Relaxed point defects in BiAg6CO11 (R3m)

Each is one defect in a periodic cell, named by the atoms that it adds and removes. Nearby atoms may have rearranged, and its site needn't be the most stable one. Unless it was free, the lattice is the bulk crystal's, which may come from another functional.

One O vacancy (Ag24Bi4C4O43, net moment 1.4 μB), relaxed in r2SCAN+rVV10:
75
Lattice="-6.6124 -3.8176 6.4994 0 7.6353 6.4994 -6.6124 3.8176 -6.4994" pbc="T T T"
Ag -8.217 4.558 -3.263
Ag -5.283 4.566 -3.129
O -6.577 1.739 -1.362
O -8.577 4.534 -1.164
O -5.127 4.601 -1.018
O -10.153 2.044 -0.706
O -3.418 1.85 -0.581
O -6.368 7.494 -0.583
Ag -9.979 0.151 -0.056
Ag -8.426 2.84 -0.056
Ag -8.111 8.501 -0.121
Ag -1.749 2.843 0.031
Ag -5.095 2.799 0.12
Ag -6.572 5.611 0.128
O -6.8 3.677 0.755
O -8.337 0.996 0.913
O -1.691 0.518 1.125
O -3.102 3.877 1.092
O -8.227 6.509 1.056
O -6.444 9.597 1.056
O -5.389 1.028 1.183
O -4.464 6.395 1.202
O -12.029 0.993 1.293
O -10.181 4.195 1.293
O -3.494 -0.53 3.137
Ag -8.25 6.648 3.118
Ag -6.577 9.547 3.118
C -3.467 -1.816 3.166
Ag -8.255 0.949 3.233
Ag -3.066 3.839 3.154
O -6.593 5.063 3.192
Ag -11.362 6.745 3.236
O -4.375 8.904 3.192
O -8.974 8.999 3.222
C -9.902 -1.873 3.292
Ag -6.759 -1.709 3.29
Ag -5.206 0.982 3.29
O -0.851 3.016 3.298
O -5.51 3.164 3.274
C -12.98 3.676 3.327
C -6.635 3.785 3.292
Ag -4.522 6.428 3.295
O -9.904 -0.589 3.413
O -11.86 3.03 3.376
O -7.748 3.145 3.413
Ag -9.902 4.201 3.37
O -8.101 6.735 5.137
O -3.044 3.578 5.197
O -1.315 6.573 5.197
O -11.521 7.07 5.336
O -6.856 -1.907 5.414
O -5.082 1.164 5.414
O -4.927 6.662 5.443
O -9.855 4.048 5.482
O -6.618 3.944 5.918
Bi -9.808 1.845 6.256
Bi -6.68 7.674 6.308
Bi -3.319 1.925 6.431
Ag -6.643 2.002 6.53
Ag -4.895 4.814 6.526
Ag -3.31 7.558 6.526
Ag -11.451 4.795 6.627
Ag -8.278 4.922 6.62
Ag -5.116 -0.864 6.665
O -3.149 5.636 7.079
O -6.816 0.117 7.202
O -9.89 5.96 7.255
O -8.215 2.657 7.591
O -4.601 3.114 7.624
O -6.891 6.062 7.682
O -4.595 5.2 9.637
Ag -8.164 2.645 9.654
O -6.343 1.138 9.798
O -8.802 5.098 9.773
Bi -6.633 3.82 12.931
